CsPo (F-43m)

This crystal was built from CsPo (Pbam; itself a constructed crystal) by relaxing it anew from the zinc blende structure.

VASP relaxed the cell in r2SCAN, with PBE PAW potentials (Cs_sv, Po_d), a 450 eV cutoff, Gaussian smearing of 0.1 eV. That geometry also served for r2SCAN+SOC (VASP). A copy was also relaxed with PBEsol (VASP) and the machine-learned potential PET-MAD-S 1.6.

Computing times, on virtual CPUs of a shared Intel Xeon server
Method | k-points | One run
r2SCAN (VASP) | 9×9×9 | 2.3 min on 1 CPU
PBEsol (VASP) | 9×9×9 | 45 s on 1 CPU
r2SCAN+SOC (VASP) | 9×9×9 | 21 min on 1 CPU
TASK (VASP) | 9×9×9 | 1.7 min on 1 CPU
PET-MAD-S 1.6 | n/a | under 1 s on 1 CPU
One run is the wall time to compute the 2-atom cell from scratch, at fixed geometry with those k-points, plus any analysis of its bands, orbitals and charges, which differs between methods.

Spin-orbit coupling splits the 6p bands of Po by 2 eV or more, so the gaps, masses and densities of states of a method without it are rough. The Fermi velocity is from interpolated bands, which at times puts it 10 to 20% too low. The density of states is a broadened average over interpolated bands, and can be 20% or more from the value at the Fermi level itself.

The crystal is cubic (F-43m). Its primitive cell in POSCAR format:
CsPo
1.0
0 4.4556 4.4556
4.4556 0 4.4556
4.4556 4.4556 0
Cs Po
1 1
Direct
0 0 0
0.25 0.25 0.25

At 0 K, PBEsol finds almost no stiffness against one strain. In r2SCAN another structure, of space group Pbam, lies 722 meV/atom lower.

Property | Method and value
Formation energy (eV/atom) | r2SCAN gives −0.231, PBEsol gives −0.034, PET-MAD-S 1.6 gives −0.261
Volume per atom (Å³) | r2SCAN gives 88.46, PBEsol gives 81.99, PET-MAD-S 1.6 gives 98.50
Bulk modulus (GPa) | PET-MAD-S 1.6 gives 5
Density of states at E_F (states/eV per atom) | r2SCAN gives 5.59, PBEsol gives 5.17, r2SCAN+SOC gives 3.70
Highest phonon at Γ (cm⁻¹) | PBEsol gives 51, PET-MAD-S 1.6 gives 50
Mean Fermi velocity (10⁵ m/s) | r2SCAN gives 0.4, PBEsol gives 0.5, r2SCAN+SOC gives 0.3

It has no band gap in r2SCAN, and the states at the Fermi level are mainly Po p. The hybrid HSE06 in the program VASP has no result, as it failed a test of convergence.